Relaxed structures from a DFT study of Ag on Se's site in free-standing monolayer 2H-MoSe2

They can include metastable forms and reference structures, such as a clean host or a free molecule. Learned potentials proposed many of the starting structures, and made any amorphous part.

A slab (AgMo36Se71, charge -1), relaxed in r2SCAN+rVV10:
108
Lattice="19.822 0 0 -9.911 17.1663 0 0 0 19" pbc="T T F"
Se 0.02 1.921 7.662
Se 3.357 1.909 7.663
Se 6.629 1.91 7.727
Se 9.916 1.907 7.744
Se 13.206 1.905 7.736
Se 16.483 1.895 7.665
Se -1.642 4.727 7.72
Se 1.679 4.809 7.666
Se 4.98 4.782 7.718
Se 8.277 4.774 7.747
Se 14.875 4.762 7.748
Se -0.001 7.629 7.726
Se 3.317 7.645 7.728
Se 6.621 7.642 7.747
Se 1.647 10.489 7.739
Se 4.959 10.495 7.745
Se -3.312 13.346 7.75
Se -0.012 13.344 7.742
Se 3.289 13.34 7.733
Se 6.604 13.347 7.738
Se -8.291 16.243 7.721
Se -4.954 16.21 7.724
Se -1.654 16.207 7.738
Se 1.635 16.204 7.733
Se 4.922 16.193 7.712
Se 8.234 16.192 7.669
Se 11.573 4.771 7.755
Se -3.3 7.612 7.751
Se 9.923 7.637 7.763
Se 13.222 7.628 7.767
Se -4.961 10.488 7.765
Se -1.66 10.484 7.75
Se 8.267 10.499 7.756
Se 11.565 10.499 7.767
Se -6.621 13.364 7.752
Se 9.91 13.364 7.75
Mo 19.692 0.051 9.316
Mo 18.139 2.723 9.311
Mo 1.713 2.889 9.257
Mo 6.59 17.158 9.346
Mo 3.312 0.038 9.358
Mo 6.605 0.001 9.387
Mo 14.878 2.837 9.386
Mo 4.968 2.865 9.363
Mo 8.265 2.861 9.398
Mo 11.567 2.857 9.403
Mo -3.285 5.693 9.393
Mo 0.036 5.706 9.36
Mo 3.314 5.729 9.364
Mo 6.62 5.729 9.394
Mo 9.922 5.723 9.413
Mo 13.226 5.712 9.414
Mo -4.944 8.574 9.419
Mo -1.646 8.571 9.4
Mo 1.653 8.578 9.388
Mo 4.959 8.588 9.399
Mo 8.266 8.592 9.413
Mo 11.571 8.588 9.423
Mo -3.305 11.443 9.412
Mo -0.004 11.438 9.4
Mo 3.298 11.441 9.397
Mo -6.609 11.459 9.419
Mo 6.607 11.451 9.405
Mo 9.908 11.461 9.416
Mo -8.274 14.338 9.395
Mo -4.962 14.316 9.4
Mo -1.658 14.303 9.4
Mo 1.643 14.299 9.393
Mo 4.941 14.298 9.385
Mo 8.246 14.33 9.388
Mo -0.005 17.162 9.396
Mo 3.29 17.157 9.384
Se 16.551 1.85 11.046
Se 3.261 1.932 11.008
Se 6.596 1.909 11.043
Se 13.227 1.893 11.047
Se -1.591 4.644 10.983
Se 1.653 4.712 11.005
Se 4.954 4.766 11.028
Se 0.009 7.596 11.037
Se 3.3 7.616 11.043
Se 3.297 13.349 11.05
Se 6.602 13.371 11.049
Se -4.977 16.236 11.037
Se 1.647 16.207 11.049
Se 4.951 16.21 11.025
Se -8.332 16.33 10.984
Se 8.227 16.275 11.046
Se 9.911 1.901 11.056
Se 14.894 4.741 11.053
Se 8.26 4.767 11.058
Se 11.573 4.759 11.068
Se -3.279 7.596 11.061
Se 6.607 7.631 11.059
Se 9.915 7.632 11.072
Se 13.227 7.621 11.074
Se -4.954 10.491 11.071
Se -1.649 10.478 11.06
Se 1.649 10.478 11.052
Se 4.951 10.493 11.057
Se 8.257 10.504 11.069
Se 11.562 10.506 11.075
Se -0.005 13.348 11.054
Se -6.623 13.39 11.062
Se -3.312 13.359 11.06
Se 9.902 13.39 11.056
Se -1.662 16.215 11.051
Ag 0.068 1.952 11.338

A slab (AgMo36Se71, charge -1, net moment 2 μB), relaxed in HSE06:
108
Lattice="19.6876 0 0 -9.8438 17.05 0 0 0 19" pbc="T T F"
Se 0.001 1.895 7.649
Se -1.647 4.763 7.65
Se 3.308 1.887 7.651
Se 6.571 1.893 7.708
Se 9.844 1.893 7.721
Se 13.117 1.892 7.707
Se 16.381 1.886 7.65
Se 4.924 4.738 7.708
Se 8.204 4.736 7.721
Se 11.483 4.735 7.721
Se 14.763 4.737 7.707
Se 1.647 4.764 7.651
Se -3.284 7.586 7.707
Se 0 7.592 7.701
Se 3.284 7.586 7.708
Se 6.563 7.579 7.721
Se 9.844 7.577 7.726
Se 13.125 7.579 7.721
Se -4.921 10.42 7.721
Se -1.64 10.425 7.714
Se 1.641 10.425 7.714
Se 4.922 10.42 7.721
Se 8.203 10.418 7.721
Se 11.486 10.418 7.721
Se -6.556 13.254 7.708
Se -3.276 13.258 7.714
Se 0 13.261 7.718
Se 3.277 13.258 7.714
Se 6.558 13.254 7.708
Se 9.844 13.258 7.708
Se -8.182 16.084 7.652
Se -4.91 16.096 7.702
Se -1.636 16.1 7.715
Se 1.636 16.1 7.714
Se 4.91 16.095 7.701
Se 8.184 16.084 7.651
Mo 3.279 0.003 9.327
Mo 16.41 0.002 9.326
Mo 4.916 2.833 9.342
Mo 14.772 2.833 9.341
Mo 1.661 2.854 9.254
Mo 18.027 2.854 9.253
Mo -3.271 5.683 9.341
Mo -0.001 5.68 9.326
Mo 3.271 5.684 9.342
Mo -8.198 14.217 9.342
Mo 8.199 14.217 9.342
Mo 9.844 17.027 9.254
Mo 6.566 -0.002 9.358
Mo 8.201 2.839 9.368
Mo 11.487 2.839 9.368
Mo 6.56 5.682 9.365
Mo 9.844 5.681 9.373
Mo 13.127 5.682 9.365
Mo -4.919 8.524 9.368
Mo -1.641 8.529 9.357
Mo 1.641 8.529 9.357
Mo 4.919 8.524 9.368
Mo 8.202 8.526 9.373
Mo 11.486 8.526 9.373
Mo -6.561 11.37 9.368
Mo -3.278 11.368 9.368
Mo 0 11.367 9.367
Mo 3.279 11.368 9.368
Mo 6.562 11.37 9.368
Mo 9.844 11.369 9.365
Mo -4.918 14.206 9.358
Mo -1.64 14.208 9.367
Mo 1.641 14.208 9.367
Mo 4.92 14.206 9.357
Mo 0 17.047 9.368
Mo 3.278 17.048 9.357
Se 3.226 1.893 10.972
Se 6.545 1.892 11.007
Se 9.844 1.892 11.016
Se 13.143 1.892 11.006
Se 16.462 1.892 10.971
Se -1.612 4.69 10.971
Se 1.611 4.69 10.971
Se 4.904 4.726 10.995
Se 8.197 4.733 11.018
Se 11.491 4.732 11.018
Se 14.784 4.725 10.995
Se -3.271 7.563 11.006
Se 0 7.562 10.992
Se 3.271 7.564 11.007
Se 6.557 7.574 11.018
Se 9.844 7.577 11.021
Se 13.131 7.574 11.018
Se -4.92 10.42 11.016
Se -1.639 10.415 11.015
Se 1.64 10.415 11.015
Se 4.921 10.42 11.017
Se 8.204 10.426 11.018
Se 11.484 10.426 11.018
Se -6.569 13.277 11.007
Se -3.284 13.264 11.015
Se 0.001 13.261 11.016
Se 3.285 13.264 11.015
Se 6.57 13.277 11.007
Se 9.844 13.282 10.995
Se -4.935 16.11 10.993
Se -1.645 16.103 11.015
Se 1.645 16.104 11.015
Se 4.936 16.11 10.992
Se -8.229 16.151 10.971
Se 8.229 16.151 10.972
Ag 0.002 1.896 11.351

A slab (AgMo36Se71, charge -1), relaxed in HSE06:
108
Lattice="19.6876 0 0 -9.8438 17.05 0 0 0 19" pbc="T T F"
Se 0.019 1.907 7.63
Se 3.33 1.896 7.639
Se 16.378 1.886 7.641
Se 1.666 4.775 7.641
Se 8.184 16.085 7.643
Se 6.582 1.897 7.695
Se 9.849 1.895 7.711
Se 13.12 1.894 7.705
Se -1.63 4.691 7.696
Se 4.945 4.75 7.688
Se 8.22 4.742 7.713
Se 11.495 4.739 7.721
Se 14.776 4.73 7.717
Se -3.278 7.56 7.719
Se -0.002 7.574 7.696
Se 3.293 7.592 7.696
Se 6.576 7.59 7.714
Se 9.856 7.585 7.728
Se 13.133 7.576 7.732
Se -4.927 10.417 7.731
Se -1.649 10.412 7.717
Se 1.635 10.418 7.706
Se 4.926 10.424 7.712
Se 8.211 10.428 7.722
Se 11.487 10.428 7.733
Se -6.576 13.274 7.72
Se -3.291 13.257 7.717
Se -0.012 13.254 7.708
Se 3.268 13.25 7.7
Se 6.561 13.258 7.706
Se 9.844 13.274 7.718
Se -8.238 16.136 7.697
Se -4.924 16.102 7.695
Se -1.644 16.098 7.705
Se 1.625 16.095 7.7
Se 4.89 16.084 7.679
Mo 1.694 2.867 9.227
Mo 3.287 0.037 9.324
Mo 6.561 0.002 9.348
Mo 19.556 0.058 9.285
Mo 18.026 2.7 9.282
Mo 4.935 2.847 9.326
Mo 14.779 2.82 9.35
Mo 0.033 5.667 9.325
Mo 3.293 5.69 9.327
Mo 1.642 8.521 9.349
Mo 4.908 14.202 9.344
Mo 3.268 17.041 9.344
Mo 6.544 17.04 9.309
Mo 8.21 2.842 9.358
Mo 11.489 2.838 9.363
Mo -3.265 5.655 9.356
Mo 6.575 5.69 9.354
Mo 9.855 5.685 9.371
Mo 13.136 5.674 9.374
Mo -4.911 8.516 9.378
Mo -1.635 8.513 9.361
Mo 4.926 8.53 9.359
Mo 8.21 8.534 9.371
Mo 11.492 8.53 9.381
Mo -6.565 11.381 9.378
Mo -3.283 11.365 9.371
Mo -0.004 11.361 9.36
Mo 3.276 11.364 9.356
Mo 6.563 11.373 9.364
Mo 9.841 11.382 9.375
Mo -8.219 14.238 9.357
Mo -4.929 14.218 9.361
Mo -1.647 14.207 9.359
Mo 1.632 14.203 9.352
Mo 8.192 14.232 9.351
Mo -0.005 17.046 9.356
Se -1.583 4.619 10.942
Se -8.274 16.213 10.942
Se 16.437 1.834 11.003
Se 3.244 1.92 10.966
Se 6.552 1.897 10.996
Se 9.844 1.889 11.008
Se 13.137 1.881 11.001
Se 1.645 4.686 10.964
Se 4.922 4.736 10.983
Se 8.205 4.735 11.01
Se 11.493 4.728 11.02
Se 14.79 4.712 11.01
Se -3.259 7.546 11.015
Se 0.009 7.547 10.992
Se 3.279 7.566 10.997
Se 6.563 7.579 11.011
Se 9.848 7.58 11.023
Se 13.136 7.57 11.026
Se -4.92 10.42 11.023
Se -1.638 10.408 11.013
Se 1.638 10.408 11.005
Se 4.918 10.422 11.009
Se 8.201 10.432 11.02
Se 11.484 10.433 11.026
Se -6.578 13.297 11.015
Se -3.289 13.268 11.013
Se -0.005 13.258 11.006
Se 3.275 13.259 11.002
Se 6.557 13.279 11.002
Se 9.836 13.296 11.011
Se -4.942 16.125 10.991
Se -1.651 16.106 11.004
Se 1.636 16.098 11.001
Se 4.916 16.1 10.979
Se 8.167 16.163 11.003
Ag 0.065 1.935 11.37

A slab (AgMo36Se71, charge -1), relaxed in HSE06:
108
Lattice="19.6876 0 0 -9.8438 17.05 0 0 0 19" pbc="T T F"
Se 3.311 1.878 7.641
Se 1.639 4.766 7.643
Se -0.001 1.895 7.653
Se 6.572 1.891 7.703
Se 9.846 1.894 7.717
Se 13.122 1.895 7.706
Se 16.392 1.894 7.663
Se 4.921 4.735 7.703
Se 8.205 4.736 7.717
Se 11.484 4.737 7.72
Se 14.763 4.74 7.71
Se -1.655 4.758 7.659
Se -3.286 7.584 7.711
Se -0.005 7.59 7.702
Se 3.283 7.587 7.702
Se 6.563 7.579 7.717
Se 9.844 7.578 7.724
Se 13.124 7.58 7.722
Se -4.922 10.419 7.723
Se -1.642 10.425 7.713
Se 1.64 10.425 7.711
Se 4.923 10.421 7.716
Se 8.204 10.42 7.72
Se 11.486 10.418 7.722
Se -6.559 13.254 7.711
Se -3.277 13.257 7.713
Se 0 13.261 7.714
Se 3.279 13.26 7.71
Se 6.561 13.259 7.705
Se 9.846 13.259 7.71
Se -8.189 16.079 7.657
Se -4.912 16.092 7.702
Se -1.636 16.099 7.711
Se 1.638 16.101 7.71
Se 4.914 16.099 7.695
Se 8.195 16.094 7.662
Mo 1.671 2.852 9.241
Mo 16.408 0.004 9.327
Mo 4.916 2.829 9.337
Mo 14.771 2.838 9.343
Mo -1.644 2.865 9.272
Mo -3.273 5.683 9.349
Mo -0.014 5.677 9.327
Mo 3.267 5.683 9.336
Mo -8.198 14.217 9.349
Mo 8.203 14.217 9.343
Mo -9.821 17.036 9.269
Mo -6.573 17.044 9.327
Mo 6.566 -0.001 9.354
Mo 13.125 -0.001 9.353
Mo 8.201 2.839 9.363
Mo 11.488 2.839 9.365
Mo 6.559 5.681 9.36
Mo 9.843 5.681 9.37
Mo 13.126 5.684 9.367
Mo -4.92 8.524 9.37
Mo -1.642 8.53 9.358
Mo 1.641 8.528 9.354
Mo 4.918 8.524 9.363
Mo 8.2 8.526 9.37
Mo 11.485 8.526 9.373
Mo -6.562 11.369 9.37
Mo -3.279 11.368 9.368
Mo 0 11.367 9.363
Mo 3.279 11.368 9.363
Mo 6.562 11.371 9.365
Mo 9.844 11.369 9.366
Mo -4.918 14.204 9.358
Mo -1.64 14.208 9.364
Mo 1.641 14.209 9.361
Mo 4.921 14.209 9.353
Mo 0.001 17.047 9.363
Se 3.224 1.89 10.966
Se 6.545 1.893 11.002
Se 9.844 1.892 11.012
Se 13.143 1.891 11.005
Se 16.463 1.894 10.971
Se -1.612 4.699 10.988
Se 1.608 4.684 10.961
Se 4.901 4.724 10.989
Se 8.195 4.732 11.014
Se 11.488 4.732 11.016
Se 14.779 4.726 11
Se -3.271 7.567 11.01
Se 0 7.563 10.991
Se 3.271 7.563 11.002
Se 6.555 7.573 11.013
Se 9.841 7.577 11.02
Se 13.129 7.575 11.02
Se -4.92 10.421 11.018
Se -1.638 10.417 11.014
Se 1.641 10.416 11.01
Se 4.92 10.421 11.012
Se 8.201 10.425 11.016
Se 11.483 10.425 11.02
Se -6.566 13.275 11.01
Se -3.281 13.264 11.015
Se 0.002 13.262 11.012
Se 3.285 13.265 11.009
Se 6.569 13.279 11.004
Se 9.842 13.28 10.999
Se -8.219 16.147 10.988
Se -4.934 16.11 10.99
Se -1.643 16.104 11.011
Se 1.646 16.104 11.01
Se 4.936 16.111 10.991
Se 8.233 16.155 10.968
Ag -0.022 1.886 11.359

A slab (AgMo36Se71, charge -2, net moment 1 μB), relaxed in r2SCAN+rVV10:
108
Lattice="19.822 0 0 -9.911 17.1663 0 0 0 19" pbc="T T F"
Se 0.005 1.914 7.722
Se 3.357 1.898 7.702
Se 16.465 1.885 7.696
Se -1.645 4.775 7.726
Se 1.665 4.8 7.713
Se -8.242 16.218 7.722
Se 4.92 16.193 7.744
Se 8.218 16.195 7.702
Se 6.628 1.905 7.763
Se 9.913 1.904 7.778
Se 13.199 1.9 7.765
Se 4.969 4.774 7.762
Se 8.269 4.77 7.781
Se 11.566 4.768 7.783
Se 14.868 4.765 7.77
Se -3.302 7.628 7.772
Se 0.001 7.637 7.758
Se 3.311 7.64 7.765
Se 6.614 7.638 7.782
Se 9.916 7.635 7.791
Se 13.218 7.631 7.788
Se -4.956 10.491 7.786
Se -1.654 10.49 7.776
Se 1.649 10.492 7.773
Se 4.956 10.493 7.78
Se 8.262 10.499 7.785
Se 11.564 10.498 7.789
Se -3.3 13.345 7.775
Se -0.005 13.344 7.775
Se 3.29 13.342 7.769
Se 6.597 13.349 7.768
Se -6.606 13.356 7.773
Se 9.911 13.364 7.773
Se -4.936 16.204 7.754
Se -1.646 16.204 7.771
Se 1.637 16.202 7.768
Mo 18.105 2.82 9.316
Mo 1.725 2.874 9.305
Mo 9.866 17.148 9.321
Mo 3.329 0.019 9.392
Mo 4.967 2.85 9.403
Mo 14.864 2.838 9.406
Mo 8.264 2.858 9.433
Mo 11.563 2.856 9.434
Mo -3.288 5.711 9.411
Mo 0.018 5.721 9.397
Mo 3.301 5.727 9.404
Mo 6.614 5.725 9.428
Mo 9.917 5.722 9.441
Mo 13.222 5.717 9.434
Mo -4.948 8.58 9.439
Mo -1.646 8.582 9.426
Mo 1.65 8.585 9.423
Mo 4.955 8.586 9.434
Mo 8.262 8.592 9.442
Mo 11.568 8.589 9.445
Mo -3.3 11.444 9.437
Mo -0.002 11.44 9.433
Mo 3.298 11.444 9.433
Mo -6.606 11.455 9.44
Mo 6.604 11.451 9.436
Mo 9.911 11.461 9.436
Mo -8.257 14.331 9.413
Mo -4.947 14.308 9.425
Mo -1.652 14.3 9.432
Mo 1.644 14.298 9.43
Mo 4.938 14.301 9.419
Mo 8.244 14.325 9.41
Mo -3.295 17.16 9.42
Mo -0.002 17.159 9.431
Mo 3.288 17.154 9.418
Mo 6.573 17.159 9.384
Se 3.263 1.911 11.049
Se -1.613 4.685 11.028
Se 1.638 4.708 11.036
Se -8.294 16.297 11.032
Se 6.599 1.901 11.079
Se 9.912 1.901 11.089
Se 13.226 1.894 11.078
Se 16.558 1.878 11.058
Se 14.891 4.745 11.067
Se 4.945 4.759 11.06
Se 8.258 4.766 11.09
Se 11.573 4.762 11.092
Se -3.285 7.607 11.083
Se 0.004 7.609 11.069
Se 3.294 7.617 11.08
Se 6.605 7.629 11.09
Se 9.914 7.633 11.097
Se 13.225 7.623 11.094
Se -4.953 10.492 11.094
Se -1.65 10.482 11.09
Se 1.65 10.482 11.087
Se 4.952 10.493 11.09
Se 8.26 10.507 11.094
Se 11.563 10.507 11.095
Se -0.003 13.346 11.089
Se -6.614 13.381 11.082
Se -3.306 13.353 11.09
Se 3.299 13.35 11.087
Se 6.605 13.374 11.078
Se 9.907 13.393 11.071
Se -4.961 16.222 11.067
Se -1.655 16.21 11.086
Se 1.649 16.207 11.086
Se 4.949 16.211 11.064
Se 8.257 16.279 11.052
Ag 0.019 1.933 11.304

A slab (AgMo36Se71, charge -2, net moment 3 μB), relaxed in r2SCAN+rVV10:
108
Lattice="19.822 0 0 -9.911 17.1663 0 0 0 19" pbc="T T F"
Se 0 1.907 7.679
Se 3.331 1.899 7.683
Se 6.614 1.906 7.75
Se 13.206 1.907 7.747
Se 16.491 1.9 7.68
Se -1.66 4.795 7.682
Se 1.657 4.792 7.686
Se 4.958 4.77 7.747
Se 14.865 4.769 7.748
Se -3.308 7.637 7.747
Se 0.001 7.641 7.741
Se 3.308 7.637 7.746
Se -6.603 13.345 7.75
Se 6.604 13.344 7.747
Se 9.912 13.347 7.747
Se -8.238 16.194 7.686
Se -4.943 16.204 7.738
Se 4.945 16.204 7.739
Se 8.241 16.194 7.686
Se 9.911 1.908 7.765
Se 8.261 4.768 7.766
Se 11.561 4.768 7.765
Se 6.607 7.63 7.766
Se 9.912 7.628 7.772
Se 13.214 7.631 7.766
Se -4.956 10.488 7.765
Se -1.652 10.496 7.756
Se 1.652 10.495 7.756
Se 4.957 10.489 7.764
Se 8.259 10.489 7.767
Se 11.564 10.488 7.766
Se -3.3 13.347 7.757
Se 3.301 13.349 7.756
Se 0.001 13.35 7.76
Se -1.647 16.211 7.756
Se 1.646 16.21 7.756
Mo 1.673 2.864 9.289
Mo 18.148 2.871 9.288
Mo 9.913 17.148 9.29
Mo 3.299 0.006 9.366
Mo 13.214 -0.001 9.402
Mo 16.526 0.008 9.365
Mo 14.877 2.848 9.384
Mo 4.943 2.852 9.386
Mo 8.254 2.858 9.416
Mo 11.569 2.858 9.415
Mo -3.288 5.72 9.385
Mo -0.004 5.71 9.366
Mo 3.29 5.72 9.385
Mo 6.602 5.717 9.414
Mo 9.911 5.719 9.423
Mo 13.218 5.719 9.414
Mo -4.95 8.578 9.416
Mo -1.654 8.583 9.403
Mo 1.656 8.582 9.403
Mo 4.949 8.58 9.416
Mo 8.258 8.582 9.423
Mo 11.565 8.583 9.423
Mo -6.606 11.449 9.417
Mo -3.302 11.444 9.415
Mo 0 11.443 9.413
Mo 3.303 11.445 9.414
Mo 6.606 11.45 9.416
Mo 9.912 11.45 9.414
Mo -8.257 14.318 9.387
Mo -4.954 14.305 9.403
Mo -1.651 14.305 9.413
Mo 1.652 14.306 9.413
Mo 4.959 14.302 9.402
Mo 8.257 14.316 9.386
Mo -3.304 17.164 9.403
Mo 0 17.165 9.414
Se 3.241 1.904 11.02
Se 16.582 1.905 11.019
Se -1.619 4.712 11.019
Se 1.616 4.709 11.015
Se 4.932 4.756 11.046
Se 14.89 4.755 11.043
Se 0.001 7.607 11.039
Se 9.911 13.376 11.048
Se -4.973 16.222 11.042
Se 4.975 16.222 11.039
Se -8.289 16.271 11.017
Se 8.29 16.271 11.015
Se 6.584 1.904 11.057
Se 9.912 1.905 11.069
Se 13.237 1.905 11.057
Se 8.252 4.764 11.072
Se 11.57 4.763 11.072
Se -3.291 7.611 11.059
Se 3.291 7.611 11.059
Se 6.599 7.624 11.071
Se 9.912 7.628 11.077
Se 13.223 7.625 11.072
Se -4.953 10.489 11.07
Se -1.65 10.484 11.066
Se 1.65 10.484 11.065
Se 4.955 10.49 11.069
Se 8.26 10.499 11.071
Se 11.563 10.498 11.072
Se -6.616 13.372 11.058
Se -3.308 13.354 11.066
Se 0.001 13.351 11.067
Se 3.31 13.356 11.065
Se 6.617 13.371 11.059
Se -1.657 16.215 11.065
Se 1.657 16.214 11.065
Ag 0 1.91 11.321

A slab (AgMo36Se71, charge -2, net moment 1 μB), relaxed in HSE06:
108
Lattice="19.6876 0 0 -9.8438 17.05 0 0 0 19" pbc="T T F"
Se -0.006 1.905 7.693
Se 3.339 1.872 7.668
Se 6.581 1.887 7.733
Se 9.843 1.891 7.745
Se 13.102 1.891 7.731
Se 16.347 1.885 7.674
Se 1.635 4.741 7.7
Se 4.922 4.734 7.738
Se 8.201 4.736 7.749
Se 11.475 4.739 7.747
Se 14.752 4.743 7.73
Se -1.654 4.767 7.688
Se -3.287 7.59 7.733
Se -0.001 7.579 7.732
Se 3.28 7.578 7.739
Se 13.119 7.587 7.748
Se -4.921 10.423 7.748
Se -1.637 10.419 7.742
Se 1.643 10.418 7.745
Se -6.553 13.26 7.736
Se -3.266 13.25 7.738
Se 0.006 13.253 7.743
Se 3.279 13.254 7.743
Se 6.561 13.267 7.74
Se 9.844 13.277 7.742
Se -8.161 16.089 7.677
Se -4.882 16.082 7.713
Se -1.624 16.091 7.736
Se 1.636 16.093 7.738
Se 4.904 16.096 7.725
Se 8.186 16.112 7.695
Se 6.56 7.581 7.753
Se 9.839 7.585 7.756
Se 4.923 10.42 7.753
Se 8.202 10.429 7.754
Se 11.483 10.43 7.751
Mo 1.711 2.793 9.283
Mo 17.966 2.847 9.274
Mo -9.8 17.043 9.289
Mo -6.517 17.041 9.348
Mo 16.379 0.021 9.357
Mo 4.93 2.821 9.369
Mo 8.205 2.837 9.394
Mo 11.478 2.84 9.393
Mo 14.748 2.832 9.365
Mo -3.284 5.692 9.365
Mo -0.016 5.677 9.364
Mo 3.271 5.676 9.372
Mo 6.559 5.68 9.393
Mo 9.839 5.685 9.4
Mo 13.117 5.688 9.388
Mo -4.921 8.529 9.394
Mo -1.64 8.527 9.385
Mo 1.638 8.523 9.389
Mo 4.916 8.523 9.399
Mo 8.199 8.533 9.403
Mo 11.482 8.535 9.401
Mo -6.559 11.374 9.396
Mo -3.274 11.365 9.394
Mo 0.003 11.362 9.394
Mo 3.278 11.366 9.398
Mo 6.561 11.378 9.399
Mo 9.845 11.383 9.397
Mo -8.188 14.228 9.373
Mo -4.902 14.202 9.381
Mo -1.631 14.201 9.391
Mo 1.641 14.203 9.393
Mo 4.915 14.21 9.387
Mo 8.199 14.233 9.375
Mo -3.262 17.037 9.379
Mo 0.003 17.042 9.392
Mo 3.27 17.045 9.382
Se 3.254 1.863 11.018
Se 6.555 1.883 11.032
Se 9.843 1.889 11.042
Se 13.13 1.89 11.033
Se 16.433 1.899 11.011
Se -1.637 4.678 10.993
Se 1.612 4.655 10.984
Se 4.903 4.717 11.021
Se 8.195 4.731 11.044
Se 11.485 4.735 11.042
Se 14.772 4.729 11.015
Se -3.274 7.566 11.034
Se -0.003 7.556 11.024
Se 3.266 7.556 11.037
Se 6.555 7.574 11.046
Se 9.841 7.583 11.048
Se 13.127 7.579 11.043
Se -4.919 10.423 11.043
Se -1.637 10.411 11.042
Se 1.64 10.41 11.044
Se 4.92 10.421 11.046
Se 8.204 10.436 11.047
Se 11.484 10.436 11.046
Se -6.56 13.283 11.032
Se -3.274 13.258 11.04
Se 0.004 13.255 11.043
Se 3.284 13.262 11.043
Se 6.57 13.289 11.037
Se 9.847 13.302 11.025
Se -4.909 16.099 11.021
Se -1.635 16.096 11.039
Se 1.644 16.1 11.041
Se 4.925 16.112 11.022
Se -8.194 16.168 11.008
Se 8.235 16.183 10.989
Ag -0.019 1.93 11.332

A slab (AgMo36Se71, charge +1), relaxed in rev-vdW-DF2:
108
Lattice="19.8217 0 0 -9.9108 17.1661 0 0 0 19" pbc="T T F"
Se 0 1.907 7.614
Se 3.301 1.926 7.642
Se 16.522 1.926 7.641
Se -1.667 4.755 7.639
Se 1.667 4.754 7.641
Se -8.278 16.206 7.644
Se 8.278 16.205 7.642
Se 6.606 1.915 7.689
Se 9.91 1.912 7.697
Se 13.215 1.915 7.688
Se 4.958 4.769 7.69
Se 8.26 4.771 7.697
Se 11.561 4.771 7.696
Se 14.863 4.77 7.688
Se -3.311 7.625 7.686
Se 0 7.622 7.681
Se 3.31 7.624 7.687
Se 6.61 7.629 7.697
Se 9.91 7.629 7.7
Se 13.21 7.629 7.696
Se -4.961 10.488 7.696
Se -1.655 10.487 7.688
Se 1.655 10.487 7.688
Se 4.96 10.488 7.696
Se 8.26 10.488 7.698
Se 11.56 10.489 7.697
Se -6.616 13.349 7.689
Se 6.615 13.348 7.689
Se 9.91 13.348 7.691
Se -3.309 13.351 7.69
Se 0 13.352 7.691
Se 3.308 13.351 7.69
Se -4.962 16.216 7.684
Se -1.654 16.217 7.69
Se 1.653 16.216 7.69
Se 4.962 16.215 7.683
Mo -0.001 0.029 9.288
Mo 3.263 0.023 9.327
Mo 16.558 0.023 9.325
Mo -1.627 2.847 9.286
Mo 1.627 2.846 9.287
Mo -0.001 5.675 9.323
Mo 6.598 0.008 9.359
Mo 9.911 0.002 9.365
Mo 13.223 0.008 9.358
Mo 4.938 2.859 9.356
Mo 8.254 2.863 9.37
Mo 11.568 2.864 9.368
Mo 14.883 2.859 9.354
Mo -3.294 5.708 9.353
Mo 3.293 5.708 9.355
Mo 6.606 5.721 9.37
Mo 9.911 5.722 9.373
Mo 13.216 5.721 9.368
Mo -1.655 8.571 9.355
Mo 1.654 8.571 9.356
Mo 4.955 8.577 9.369
Mo 8.259 8.583 9.374
Mo 11.562 8.583 9.373
Mo 14.866 8.577 9.367
Mo -3.306 11.442 9.364
Mo 0 11.439 9.36
Mo 3.306 11.443 9.364
Mo 6.612 11.447 9.37
Mo 9.91 11.446 9.37
Mo 13.209 11.447 9.369
Mo -8.267 14.321 9.357
Mo -4.967 14.309 9.359
Mo -1.657 14.307 9.362
Mo 1.656 14.308 9.361
Mo 4.967 14.309 9.358
Mo 8.266 14.321 9.357
Se 3.24 1.907 11.004
Se 6.591 1.909 11.036
Se 9.911 1.908 11.04
Se 13.231 1.909 11.034
Se 16.581 1.907 11.002
Se -1.62 4.715 11.001
Se 1.618 4.714 11.002
Se 4.947 4.764 11.034
Se 8.257 4.767 11.045
Se 11.566 4.767 11.044
Se 14.874 4.764 11.032
Se -3.297 7.614 11.032
Se -0.001 7.593 11.01
Se 3.295 7.614 11.033
Se 6.604 7.627 11.045
Se 9.911 7.629 11.047
Se 13.217 7.627 11.044
Se -4.956 10.489 11.039
Se -1.651 10.48 11.031
Se 1.65 10.481 11.032
Se 4.955 10.49 11.039
Se 8.259 10.493 11.046
Se 11.562 10.493 11.045
Se -6.617 13.365 11.035
Se -3.311 13.356 11.033
Se 0 13.351 11.031
Se 3.311 13.356 11.033
Se 6.616 13.365 11.035
Se 9.91 13.36 11.035
Se -4.987 16.23 11.013
Se -1.66 16.216 11.034
Se 1.66 16.216 11.033
Se 4.987 16.23 11.012
Se -8.291 16.268 11.004
Se 8.29 16.268 11.003
Ag 0.001 1.907 11.386
